Relaxed crystal structures

HfMoTc2 (Fm-3m), relaxed in r2SCAN:
{"group": "Fm-3m", "cell": {"a": 6.343}, "sites": [["Hf", "4a", 0, 0, 0], ["Mo", "4b", 0.5, 0.5, 0.5], ["Tc", "8c", 0.25, 0.25, 0.25]]}

W3Mo13 (Amm2), relaxed in r2SCAN:
{"group": "Amm2", "cell": {"a": 6.304, "b": 8.923, "c": 8.923}, "sites": [["W", "2a", 0, 0, 0], ["W", "4c", 0.2502, 0, 0.2508], ["Mo", "2a", 0, 0, 0.5009], ["Mo", "2b", 0.5, 0, 0.0002], ["Mo", "2b", 0.5, 0, 0.5007], ["Mo", "4c", 0.2502, 0, 0.7504], ["Mo", "4d", 0, 0.2497, 0.7505], ["Mo", "4e", 0.5, 0.2496, 0.7505], ["Mo", "8f", 0.2502, 0.2498, 0.5006]]}

MoZnAl2 (I-4m2), relaxed in r2SCAN:
{"group": "I-4m2", "cell": {"a": 3.69, "c": 8.511}, "sites": [["Mo", "2a", 0, 0, 0], ["Al", "2b", 0, 0, 0.5], ["Al", "2c", 0, 0.5, 0.25], ["Zn", "2d", 0, 0.5, 0.75]]}
